Relaxed structures: P-3m1 PtSe2(0001) on I4/mcm W5Si3(110)

11 cells of PtSe2(0001) on 4 of W5Si3(110), with [5-4-10] along [001]; the film is strained by +3.1% and −2.2% in the plane and −0.4% along its normal. The learned potential PET-MAD placed the film on the substrate, for up to three pairs of terminations. DFT then relaxed up to 6 Å on each side of the interface, with the rest of the substrate held and the rest of the film rigid, and the same atoms of each slab alone.

The interface (33 Pt, 66 Se, 48 Si and 80 W atoms), relaxed in r2SCAN+rVV10:
227
Lattice="-9.8506 0 0 0 -13.57 0 0 0 43.2" pbc="T T F"
Si -8.623 -13.564 7.594
Si -3.698 -13.564 7.594
Si -8.626 -6.784 7.599
Si -6.161 -6.779 7.594
Si -3.7 -6.784 7.599
Si -1.236 -6.779 7.594
Si -6.163 0.001 7.599
Si -1.238 0.001 7.599
W -9.85 -11.542 8.705
W -4.924 -11.542 8.705
Si -7.391 -10.177 8.694
Si -2.465 -10.177 8.694
W -4.929 -8.808 8.707
W -0.004 -8.808 8.707
W -7.387 -4.757 8.705
W -2.462 -4.757 8.705
Si -4.928 -3.392 8.694
Si -0.003 -3.392 8.694
W -7.392 -2.023 8.707
W -2.467 -2.023 8.707
W -7.388 -12.52 9.651
W -2.463 -12.52 9.651
W -7.387 -7.835 9.651
W -2.462 -7.835 9.651
W -4.925 -5.735 9.651
W 0 -5.735 9.651
W -4.925 -1.05 9.651
W 0.001 -1.05 9.651
Si -4.925 -12.474 11.037
Si 0.001 -12.474 11.037
Si -9.847 -7.882 11.037
Si -4.922 -7.882 11.037
Si -7.387 -5.689 11.037
Si -2.462 -5.689 11.037
Si -7.385 -1.097 11.037
Si -2.459 -1.097 11.037
W -8.62 -10.177 11.083
W -6.155 -10.177 11.081
W -3.695 -10.177 11.083
W -1.23 -10.177 11.081
W -8.618 -3.392 11.081
W -6.157 -3.392 11.083
W -3.693 -3.392 11.081
W -1.232 -3.392 11.083
W -7.387 -12.571 12.403
W -2.462 -12.571 12.403
W -7.385 -7.786 12.403
W -2.46 -7.786 12.403
W -4.925 -5.786 12.403
W 0.001 -5.786 12.403
W -9.848 -1.001 12.403
W -4.923 -1.001 12.403
Si -7.388 -10.178 13.321
Si -2.463 -10.178 13.321
Si -4.925 -3.393 13.321
Si 0 -3.393 13.321
W -4.925 -11.541 13.433
W 0 -11.541 13.433
W -4.925 -8.814 13.433
W 0 -8.814 13.433
W -7.388 -4.756 13.433
W -2.463 -4.756 13.433
W -7.388 -2.029 13.433
W -2.463 -2.029 13.433
Si -8.619 -6.785 14.437
Si -6.157 -6.785 14.437
Si -3.694 -6.785 14.437
Si -1.231 -6.785 14.437
Si -8.619 0 14.437
Si -6.157 0 14.437
Si -3.694 0 14.437
Si -1.231 0 14.437
W -7.385 -11.548 15.442
W -2.459 -11.545 15.446
W -2.469 -8.808 15.436
W -9.842 -4.756 15.45
W -0.001 -2.022 15.434
Si -4.921 -10.171 15.548
Si -0.002 -10.183 15.538
W -7.38 -8.816 15.462
W -4.926 -4.768 15.457
Si -7.375 -3.389 15.546
Si -2.482 -3.402 15.536
W -4.929 -2.026 15.451
W -9.839 -12.569 16.496
W -4.921 -12.553 16.472
W -9.841 -7.81 16.493
W -4.932 -7.776 16.499
W -7.386 -5.776 16.5
W -2.446 -5.791 16.493
W -7.404 -0.998 16.495
W -2.469 -1.025 16.465
Si -7.354 -12.461 17.841
Si -2.491 -12.488 17.819
W -8.623 -10.191 17.803
W -6.159 -10.163 17.813
W -1.233 -10.194 17.8
W -3.696 -10.15 17.82
Si -2.404 -7.885 17.816
Si -9.822 -5.717 17.825
W -8.607 -3.401 17.801
W -6.148 -3.362 17.822
W -3.685 -3.433 17.817
W -1.218 -3.415 17.773
Si -4.883 -1.08 17.821
Si -0.003 -1.12 17.825
Si -7.434 -7.875 17.853
Si -4.984 -5.686 17.856
W -0.002 -12.563 19.237
W -4.861 -12.526 19.239
W -2.404 -5.789 19.245
W -2.518 -1.064 19.208
W -7.41 -1.018 19.24
W -9.804 -7.774 19.335
W -4.981 -7.809 19.255
W -7.368 -5.782 19.287
W -2.431 -11.516 20.115
Si -9.834 -10.161 20.12
Si -4.95 -10.213 20.136
W -7.321 -8.923 20.109
W -2.433 -8.836 20.108
W -0.021 -4.711 20.07
Si -7.404 -3.432 20.149
Si -2.376 -3.377 20.101
W -4.964 -2.061 20.104
W -7.521 -11.633 20.182
W -4.808 -4.723 20.16
W -9.765 -1.987 20.16
Se -6.014 -13.532 21.294
Se -3.655 -6.835 21.301
Se -1.393 -0.06 21.288
Se -2.702 -10.147 22.291
Se -4.372 -3.299 22.305
Se -8.437 -1.754 22.39
Se -8.883 -11.62 22.514
Se -0.066 -7.837 22.504
Se -0.764 -4.479 22.532
Se -6.498 -9.024 22.598
Se -7.203 -5.452 22.622
Pt -2.285 -2.824 23.631
Pt -0.683 -9.976 23.755
Pt -4.275 -8.678 23.809
Pt -9.7 -0.112 23.771
Pt -1.536 -6.383 23.916
Pt -8.645 -3.784 23.89
Pt -6.998 -11.099 23.985
Pt -7.857 -7.458 23.976
Pt -5.184 -5.013 23.991
Pt -3.715 -12.652 24.606
Pt -5.792 -0.925 24.7
Se -1.357 -12.06 25.018
Se -0.368 -2.169 25.019
Se -7.673 -13.146 25.146
Se -2.186 -8.426 25.065
Se -5.655 -7.089 25.149
Se -3.019 -4.83 25.146
Se -3.508 -1.379 25.119
Se -4.899 -10.706 25.159
Se -8.545 -9.511 25.228
Se -6.596 -3.156 25.189
Se -9.224 -5.816 25.27
Se -5.367 -12.911 27.785
Se -8.949 -11.677 27.785
Se -2.68 -10.443 27.785
Se -6.262 -9.21 27.785
Se -9.844 -7.976 27.785
Se -3.576 -6.742 27.785
Se -7.158 -5.509 27.785
Se -0.889 -4.275 27.785
Se -4.471 -3.042 27.785
Se -8.053 -1.808 27.785
Se -1.785 -0.574 27.785
Pt -3.257 -12.518 29.082
Pt -6.839 -11.284 29.082
Pt -0.57 -10.051 29.082
Pt -4.152 -8.817 29.082
Pt -7.734 -7.583 29.082
Pt -1.466 -6.35 29.082
Pt -5.048 -5.116 29.082
Pt -8.63 -3.882 29.082
Pt -2.361 -2.649 29.082
Pt -5.943 -1.415 29.082
Pt -9.525 -0.181 29.082
Se -7.414 -13.359 30.378
Se -1.146 -12.126 30.378
Se -4.728 -10.892 30.378
Se -8.31 -9.659 30.378
Se -2.041 -8.425 30.378
Se -5.623 -7.191 30.378
Se -9.205 -5.958 30.378
Se -2.937 -4.724 30.378
Se -6.519 -3.49 30.378
Se -0.25 -2.257 30.378
Se -3.832 -1.023 30.378
Se -5.24 -13.025 33.063
Se -8.822 -11.791 33.063
Se -2.554 -10.557 33.063
Se -6.136 -9.324 33.063
Se -9.718 -8.09 33.063
Se -3.449 -6.857 33.063
Se -7.031 -5.623 33.063
Se -0.763 -4.389 33.063
Se -4.345 -3.156 33.063
Se -7.927 -1.922 33.063
Se -1.658 -0.688 33.063
Pt -3.123 -12.636 34.342
Pt -6.706 -11.403 34.342
Pt -0.437 -10.169 34.342
Pt -4.019 -8.935 34.342
Pt -7.601 -7.702 34.342
Pt -1.333 -6.468 34.342
Pt -4.915 -5.235 34.342
Pt -8.497 -4.001 34.342
Pt -2.228 -2.767 34.342
Pt -5.81 -1.534 34.342
Pt -9.392 -0.3 34.342
Se -7.278 -13.482 35.642
Se -1.01 -12.248 35.642
Se -4.592 -11.015 35.642
Se -8.174 -9.781 35.642
Se -1.905 -8.547 35.642
Se -5.487 -7.314 35.642
Se -9.069 -6.08 35.642
Se -2.8 -4.846 35.642
Se -6.383 -3.613 35.642
Se -0.114 -2.379 35.642
Se -3.696 -1.145 35.642

The strained slab of P-3m1 PtSe2(0001) alone (33 Pt and 66 Se atoms), relaxed in r2SCAN+rVV10:
99
Lattice="-9.8506 0 0 0 -13.57 0 0 0 26.88" pbc="T T F"
Se -5.446 -12.816 6.88
Se -9.029 -11.582 6.881
Se -2.761 -10.348 6.88
Se -6.341 -9.115 6.881
Se -0.074 -7.88 6.881
Se -3.656 -6.647 6.88
Se -7.238 -5.414 6.88
Se -0.97 -4.178 6.881
Se -4.551 -2.947 6.88
Se -8.133 -1.713 6.879
Se -1.865 -0.479 6.88
Pt -3.333 -12.426 8.181
Pt -6.914 -11.193 8.181
Pt -0.646 -9.959 8.181
Pt -4.227 -8.725 8.182
Pt -7.809 -7.493 8.181
Pt -1.541 -6.257 8.181
Pt -5.123 -5.025 8.181
Pt -8.705 -3.791 8.18
Pt -2.437 -2.556 8.181
Pt -6.019 -1.324 8.18
Pt -9.6 -0.09 8.18
Se -7.485 -13.272 9.461
Se -1.217 -12.039 9.461
Se -4.798 -10.805 9.461
Se -8.381 -9.572 9.461
Se -2.112 -8.337 9.46
Se -5.694 -7.105 9.462
Se -9.276 -5.871 9.46
Se -3.008 -4.636 9.461
Se -6.59 -3.403 9.461
Se -0.32 -2.17 9.46
Se -3.905 -0.936 9.462
Se -5.314 -12.928 12.144
Se -8.896 -11.694 12.144
Se -2.627 -10.461 12.144
Se -6.209 -9.227 12.144
Se -9.791 -7.993 12.144
Se -3.523 -6.76 12.144
Se -7.105 -5.526 12.144
Se -0.836 -4.292 12.144
Se -4.418 -3.059 12.144
Se -8 -1.825 12.144
Se -1.732 -0.591 12.144
Pt -3.204 -12.535 13.441
Pt -6.786 -11.301 13.441
Pt -0.517 -10.068 13.441
Pt -4.099 -8.834 13.441
Pt -7.681 -7.6 13.441
Pt -1.413 -6.367 13.441
Pt -4.995 -5.133 13.441
Pt -8.577 -3.9 13.441
Pt -2.308 -2.666 13.441
Pt -5.89 -1.432 13.441
Pt -9.472 -0.199 13.441
Se -7.361 -13.377 14.736
Se -1.092 -12.143 14.736
Se -4.674 -10.909 14.736
Se -8.256 -9.676 14.736
Se -1.988 -8.442 14.736
Se -5.57 -7.208 14.736
Se -9.152 -5.975 14.736
Se -2.883 -4.741 14.736
Se -6.465 -3.507 14.736
Se -0.197 -2.274 14.736
Se -3.779 -1.04 14.736
Se -5.187 -13.042 17.421
Se -8.769 -11.808 17.421
Se -2.5 -10.575 17.421
Se -6.082 -9.341 17.421
Se -9.664 -8.107 17.421
Se -3.396 -6.874 17.421
Se -6.978 -5.64 17.421
Se -0.709 -4.406 17.421
Se -4.291 -3.173 17.421
Se -7.873 -1.939 17.421
Se -1.605 -0.706 17.421
Pt -3.07 -12.654 18.701
Pt -6.652 -11.42 18.701
Pt -0.384 -10.186 18.701
Pt -3.966 -8.953 18.701
Pt -7.548 -7.719 18.701
Pt -1.279 -6.485 18.701
Pt -4.861 -5.252 18.701
Pt -8.443 -4.018 18.701
Pt -2.175 -2.784 18.701
Pt -5.757 -1.551 18.701
Pt -9.339 -0.317 18.701
Se -7.225 -13.499 20.001
Se -0.956 -12.265 20.001
Se -4.538 -11.032 20.001
Se -8.12 -9.798 20.001
Se -1.852 -8.564 20.001
Se -5.434 -7.331 20.001
Se -9.016 -6.097 20.001
Se -2.747 -4.863 20.001
Se -6.329 -3.63 20.001
Se -0.061 -2.396 20.001
Se -3.643 -1.163 20.001

The interface (33 Pt, 66 Se, 48 Si and 80 W atoms), relaxed in r2SCAN+rVV10:
227
Lattice="-9.8506 0 0 0 -13.57 0 0 0 43.2" pbc="T T F"
Si -6.156 -6.784 7.473
Si -1.23 -6.784 7.473
Si -8.619 0.001 7.473
Si -3.693 0.001 7.473
Si -7.383 -10.178 8.42
Si -2.458 -10.178 8.42
Si -9.846 -3.393 8.42
Si -4.921 -3.393 8.42
W -9.821 -11.556 8.528
W -4.895 -11.556 8.528
W -4.961 -8.8 8.529
W -0.035 -8.8 8.529
W -7.358 -4.771 8.528
W -2.433 -4.771 8.528
W -7.423 -2.015 8.529
W -2.498 -2.015 8.529
W -7.292 -12.548 9.412
W -2.366 -12.548 9.412
W -7.48 -7.807 9.413
W -2.555 -7.807 9.413
W -9.754 -5.763 9.412
W -4.829 -5.763 9.412
W -5.018 -1.022 9.413
W -0.092 -1.022 9.413
Si -9.831 -12.473 10.823
Si -4.906 -12.473 10.823
W -8.612 -10.188 10.834
W -6.16 -10.166 10.838
W -3.686 -10.188 10.834
W -1.234 -10.166 10.838
Si -4.94 -7.88 10.822
Si -0.015 -7.88 10.822
Si -7.368 -5.688 10.823
Si -2.443 -5.688 10.823
W -8.622 -3.381 10.838
W -6.149 -3.403 10.834
W -3.697 -3.381 10.838
W -1.224 -3.403 10.834
Si -7.403 -1.095 10.822
Si -2.478 -1.095 10.822
W -7.388 -12.568 12.165
W -2.463 -12.568 12.165
W -7.385 -7.787 12.165
W -2.46 -7.787 12.165
W -4.926 -5.783 12.165
W 0 -5.783 12.165
W -9.848 -1.002 12.165
W -4.922 -1.002 12.165
Si -7.388 -10.178 13.085
Si -2.463 -10.178 13.085
Si -4.925 -3.393 13.085
Si 0 -3.393 13.085
W -4.925 -11.541 13.197
W 0 -11.541 13.197
W -4.925 -8.814 13.197
W 0 -8.814 13.197
W -7.388 -4.756 13.197
W -2.463 -4.756 13.197
W -7.388 -2.029 13.197
W -2.463 -2.029 13.197
Si -8.619 -6.785 14.201
Si -6.157 -6.785 14.201
Si -3.694 -6.785 14.201
Si -1.231 -6.785 14.201
Si -8.619 0 14.201
Si -6.157 0 14.201
Si -3.694 0 14.201
Si -1.231 0 14.201
W -7.388 -11.541 15.205
W -2.463 -11.541 15.205
W -7.388 -8.814 15.205
W -2.463 -8.814 15.205
W -4.925 -4.756 15.205
W 0 -4.756 15.205
W -4.925 -2.029 15.205
W 0 -2.029 15.205
Si -9.83 -10.185 15.317
Si -4.902 -10.175 15.32
Si -7.382 -3.393 15.314
Si -2.453 -3.399 15.318
W -9.832 -12.569 16.244
W -4.931 -12.558 16.231
W -9.837 -7.806 16.233
W -7.377 -5.776 16.247
W -2.455 -5.773 16.239
W -2.455 -1.032 16.235
W -4.93 -7.792 16.252
W -7.391 -1.01 16.252
Si -2.451 -12.5 17.531
Si -7.367 -12.455 17.613
W -8.624 -10.173 17.605
W -6.159 -10.174 17.567
W -3.7 -10.179 17.637
W -1.229 -10.208 17.573
Si -7.404 -7.895 17.6
Si -2.463 -7.889 17.581
Si -9.817 -5.69 17.576
Si -4.89 -5.678 17.605
W -8.611 -3.401 17.58
W -6.145 -3.389 17.587
W -3.675 -3.406 17.599
W -1.225 -3.401 17.608
Si -4.911 -1.111 17.573
Si -0.038 -1.113 17.617
W -4.864 -12.556 18.939
W -9.739 -12.525 18.988
W -5.013 -7.835 18.975
W -0.115 -7.814 18.953
W -7.288 -5.764 18.982
W -2.348 -5.753 18.976
W -7.487 -1.044 18.966
W -2.531 -1.028 18.979
W -2.468 -11.604 19.806
W -2.466 -8.841 19.887
W -9.84 -4.777 19.887
Si -7.388 -3.404 19.936
W -4.877 -2.017 19.874
W -7.404 -11.536 19.996
Si -9.824 -10.16 19.992
Si -5.072 -10.213 19.98
W -7.342 -8.786 19.958
W -4.963 -4.747 19.959
Si -2.425 -3.397 20.044
W -9.778 -2.011 19.998
Si -6.215 -13.56 20.795
Si -1.197 -13.565 20.814
Si -8.614 -6.841 20.793
Si -3.665 -6.769 20.792
Se -3.441 -10.359 21.817
Se -4.983 -1.05 22.406
Se -9.609 -5.586 22.532
Se -5.746 -4.545 22.505
Se -8.816 -1.974 22.546
Se -6.758 -8.263 22.631
Se -7.644 -11.781 22.659
Se -0.506 -9.381 22.84
Se -2.329 -3.185 22.897
Se -1.434 -13.066 23.045
Se -3.236 -6.921 23.028
Pt -6.496 -2.478 23.782
Pt -7.348 -6.083 23.853
Pt -9.116 -13.493 24.056
Pt -5.616 -12.204 24.104
Pt -8.21 -9.745 24.073
Pt -1.074 -7.309 24.122
Pt -3.81 -4.805 24.146
Pt -0.222 -3.542 24.109
Pt -1.979 -10.928 24.159
Pt -4.688 -8.534 24.201
Pt -2.894 -1.131 24.203
Se -7.89 -4.028 25.169
Se -6.982 -0.48 25.15
Se -6.079 -10.152 25.305
Se -8.781 -7.614 25.3
Se -5.377 -6.372 25.347
Se -4.47 -2.702 25.295
Se -3.557 -12.544 25.355
Se -9.557 -11.399 25.433
Se -1.622 -5.203 25.42
Se -2.58 -8.958 25.463
Se -0.672 -1.47 25.504
Se -1.288 -12.974 27.898
Se -7.556 -11.74 27.898
Se -3.974 -10.507 27.898
Se -0.392 -9.273 27.898
Se -6.661 -8.039 27.898
Se -3.079 -6.806 27.898
Se -9.347 -5.572 27.898
Se -5.765 -4.338 27.898
Se -2.183 -3.105 27.898
Se -8.452 -1.871 27.898
Se -4.87 -0.637 27.898
Pt -9.028 -13.367 29.195
Pt -5.446 -12.133 29.195
Pt -1.864 -10.899 29.195
Pt -8.133 -9.666 29.195
Pt -4.551 -8.432 29.195
Pt -0.969 -7.198 29.195
Pt -7.237 -5.965 29.195
Pt -3.655 -4.731 29.195
Pt -0.073 -3.498 29.195
Pt -6.342 -2.264 29.195
Pt -2.76 -1.03 29.195
Se -3.335 -12.525 30.491
Se -9.604 -11.291 30.491
Se -6.022 -10.058 30.491
Se -2.439 -8.824 30.491
Se -8.708 -7.591 30.491
Se -5.126 -6.357 30.491
Se -1.544 -5.123 30.491
Se -7.812 -3.89 30.491
Se -4.231 -2.656 30.491
Se -0.648 -1.422 30.491
Se -6.917 -0.189 30.491
Se -1.161 -12.86 33.176
Se -7.43 -11.626 33.176
Se -3.848 -10.392 33.176
Se -0.265 -9.159 33.176
Se -6.534 -7.925 33.176
Se -2.952 -6.692 33.176
Se -9.221 -5.458 33.176
Se -5.639 -4.224 33.176
Se -2.057 -2.991 33.176
Se -8.325 -1.757 33.176
Se -4.743 -0.523 33.176
Pt -8.895 -13.248 34.455
Pt -5.313 -12.014 34.455
Pt -1.731 -10.781 34.455
Pt -7.999 -9.547 34.455
Pt -4.417 -8.313 34.455
Pt -0.835 -7.08 34.455
Pt -7.104 -5.846 34.455
Pt -3.522 -4.613 34.455
Pt -9.79 -3.379 34.455
Pt -6.208 -2.145 34.455
Pt -2.626 -0.912 34.455
Se -3.199 -12.403 35.755
Se -9.467 -11.169 35.755
Se -5.885 -9.935 35.755
Se -2.303 -8.702 35.755
Se -8.572 -7.468 35.755
Se -4.99 -6.235 35.755
Se -1.408 -5.001 35.755
Se -7.676 -3.767 35.755
Se -4.094 -2.534 35.755
Se -0.512 -1.3 35.755
Se -6.781 -0.066 35.755

The interface (33 Pt, 66 Se, 48 Si and 80 W atoms), relaxed in r2SCAN+rVV10:
227
Lattice="-9.8506 0 0 0 -13.57 0 0 0 40.96" pbc="T T F"
Si -7.389 -10.177 6.603
Si -2.464 -10.177 6.603
Si -4.927 -3.392 6.603
Si -0.001 -3.392 6.603
W -9.848 -11.442 6.846
W -4.923 -11.442 6.846
W -4.925 -8.911 6.846
W 0.001 -8.911 6.846
W -7.386 -4.657 6.846
W -2.46 -4.657 6.846
W -7.387 -2.126 6.846
W -2.462 -2.126 6.846
W -7.385 -12.486 7.684
W -2.459 -12.486 7.684
W -7.385 -7.864 7.681
W -2.459 -7.864 7.681
W -9.848 -5.701 7.684
W -4.922 -5.701 7.684
W -9.847 -1.079 7.681
W -4.922 -1.079 7.681
W -8.607 -10.179 9.05
W -6.165 -10.176 9.048
W -3.681 -10.179 9.05
W -1.239 -10.176 9.048
W -8.627 -3.391 9.048
W -6.144 -3.393 9.05
W -3.702 -3.391 9.048
W -1.219 -3.393 9.05
Si -4.926 -12.498 9.064
Si -0.001 -12.498 9.064
Si -9.847 -7.856 9.061
Si -4.921 -7.856 9.061
Si -7.389 -5.713 9.064
Si -2.463 -5.713 9.064
Si -7.384 -1.071 9.061
Si -2.458 -1.071 9.061
W -7.386 -12.556 10.383
W -2.461 -12.556 10.383
W -7.385 -7.799 10.383
W -2.46 -7.799 10.383
W -9.848 -5.771 10.383
W -4.923 -5.771 10.383
W -9.848 -1.014 10.383
W -4.923 -1.014 10.383
Si -7.388 -10.178 11.328
Si -2.463 -10.178 11.328
Si -4.926 -3.393 11.328
Si 0 -3.393 11.328
W -4.924 -11.537 11.423
W 0.001 -11.537 11.423
W -4.925 -8.816 11.422
W 0 -8.816 11.422
W -7.387 -4.752 11.423
W -2.462 -4.752 11.423
W -7.388 -2.031 11.422
W -2.462 -2.031 11.422
Si -8.619 -6.785 12.427
Si -6.157 -6.785 12.427
Si -3.694 -6.785 12.427
Si -1.231 -6.785 12.427
Si -8.619 0 12.427
Si -6.157 0 12.427
Si -3.694 0 12.427
Si -1.231 0 12.427
W -7.388 -11.541 13.431
W -2.463 -11.541 13.431
W -7.388 -8.814 13.431
W -2.463 -8.814 13.431
W -4.925 -4.756 13.431
W 0 -4.756 13.431
W -4.925 -2.029 13.431
W 0 -2.029 13.431
Si -4.925 -10.178 13.543
Si 0 -10.178 13.543
Si -7.388 -3.393 13.543
Si -2.463 -3.393 13.543
W -0.001 -7.792 14.449
W -2.464 -1.003 14.444
W -9.847 -12.576 14.459
W -4.931 -12.563 14.454
W -4.923 -7.778 14.453
W -7.384 -5.783 14.451
W -2.466 -5.787 14.45
W -7.388 -0.999 14.459
Si -7.405 -12.464 15.836
Si -2.466 -12.468 15.815
W -8.617 -10.177 15.833
W -6.155 -10.172 15.833
W -3.693 -10.174 15.793
W -1.223 -10.188 15.805
Si -7.376 -7.891 15.83
Si -2.438 -7.893 15.822
Si -0.008 -5.696 15.798
W -8.615 -3.393 15.81
W -6.159 -3.395 15.816
W -3.691 -3.39 15.83
W -1.236 -3.388 15.815
Si -9.828 -1.11 15.842
Si -4.936 -1.092 15.809
Si -4.924 -5.664 15.853
W -2.459 -1.065 17.146
W -9.837 -12.522 17.21
W -4.945 -12.501 17.17
W -9.828 -7.849 17.183
W -4.925 -7.831 17.176
W -7.381 -5.724 17.168
W -2.472 -5.717 17.162
W -7.383 -1.051 17.202
W -2.475 -11.528 18.135
W -0.012 -4.707 18.08
W -4.909 -2.061 18.114
Si -4.83 -10.166 18.163
Si -0.067 -10.178 18.186
W -7.374 -8.843 18.246
W -2.445 -8.814 18.163
Si -7.401 -3.386 18.189
Si -2.466 -3.392 18.236
W -0.003 -2.034 18.239
W -7.394 -11.528 18.252
W -4.958 -4.734 18.321
Si -6.161 -6.814 19.141
Si -8.633 -6.734 19.134
Si -3.684 -0.04 19.132
Si -8.634 -13.556 19.229
Si -3.69 -6.795 19.182
Si -1.227 -6.713 19.189
Si -6.137 -0.013 19.175
Si -1.266 -0.002 19.186
Se -7.333 -10.146 20.488
Se -5.487 -4.124 21.115
Se -9.276 -2.859 21.176
Se -3.743 -11.555 21.313
Se -4.654 -7.776 21.328
Se -1.231 -9.062 21.357
Se -2.031 -5.417 21.366
Se -2.884 -1.627 21.389
Se -0.134 -12.749 21.453
Se -8.351 -6.571 21.451
Se -6.487 -0.322 21.497
Pt -5.258 -9.936 22.484
Pt -7.072 -2.523 22.512
Pt -8.926 -8.68 22.596
Pt -6.129 -6.19 22.583
Pt -1.709 -11.126 22.713
Pt -2.61 -7.43 22.738
Pt -9.796 -4.938 22.652
Pt -3.486 -3.723 22.656
Pt -0.771 -1.264 22.689
Pt -4.329 -0.022 22.714
Pt -7.94 -12.345 22.829
Se -6.767 -8.364 23.776
Se -7.612 -4.541 23.843
Se -5.797 -11.886 23.933
Se -9.405 -10.687 23.923
Se -4.096 -5.779 23.943
Se -1.389 -3.33 23.939
Se -5.022 -2.12 23.925
Se -2.227 -13.215 24.013
Se -3.24 -9.515 23.962
Se -0.504 -6.984 24.036
Se -8.488 -1.032 23.97
Se -0.088 -12.857 26.493
Se -3.67 -11.623 26.493
Se -7.252 -10.389 26.493
Se -0.984 -9.156 26.493
Se -4.566 -7.922 26.493
Se -8.148 -6.689 26.493
Se -1.879 -5.455 26.493
Se -5.461 -4.221 26.493
Se -9.043 -2.988 26.493
Se -2.775 -1.754 26.493
Se -6.357 -0.52 26.493
Pt -7.829 -12.464 27.789
Pt -1.56 -11.23 27.789
Pt -5.142 -9.997 27.789
Pt -8.724 -8.763 27.789
Pt -2.455 -7.529 27.789
Pt -6.038 -6.296 27.789
Pt -9.62 -5.062 27.789
Pt -3.351 -3.828 27.789
Pt -6.933 -2.595 27.789
Pt -0.664 -1.361 27.789
Pt -4.247 -0.128 27.789
Se -2.135 -13.305 29.085
Se -5.717 -12.072 29.085
Se -9.299 -10.838 29.085
Se -3.031 -9.605 29.085
Se -6.613 -8.371 29.085
Se -0.344 -7.137 29.085
Se -3.926 -5.904 29.085
Se -7.508 -4.67 29.085
Se -1.24 -3.436 29.085
Se -4.822 -2.203 29.085
Se -8.404 -0.969 29.085
Se -9.812 -12.971 31.77
Se -3.543 -11.737 31.77
Se -7.125 -10.504 31.77
Se -0.857 -9.27 31.77
Se -4.439 -8.036 31.77
Se -8.021 -6.803 31.77
Se -1.752 -5.569 31.77
Se -5.334 -4.335 31.77
Se -8.916 -3.102 31.77
Se -2.648 -1.868 31.77
Se -6.23 -0.634 31.77
Pt -7.695 -12.582 33.05
Pt -1.427 -11.349 33.05
Pt -5.009 -10.115 33.05
Pt -8.591 -8.881 33.05
Pt -2.322 -7.648 33.05
Pt -5.904 -6.414 33.05
Pt -9.486 -5.181 33.05
Pt -3.218 -3.947 33.05
Pt -6.8 -2.713 33.05
Pt -0.531 -1.48 33.05
Pt -4.113 -0.246 33.05
Se -1.999 -13.428 34.349
Se -5.581 -12.194 34.349
Se -9.163 -10.96 34.349
Se -2.895 -9.727 34.349
Se -6.477 -8.493 34.349
Se -0.208 -7.26 34.349
Se -3.79 -6.026 34.349
Se -7.372 -4.792 34.349
Se -1.104 -3.559 34.349
Se -4.686 -2.325 34.349
Se -8.268 -1.091 34.349
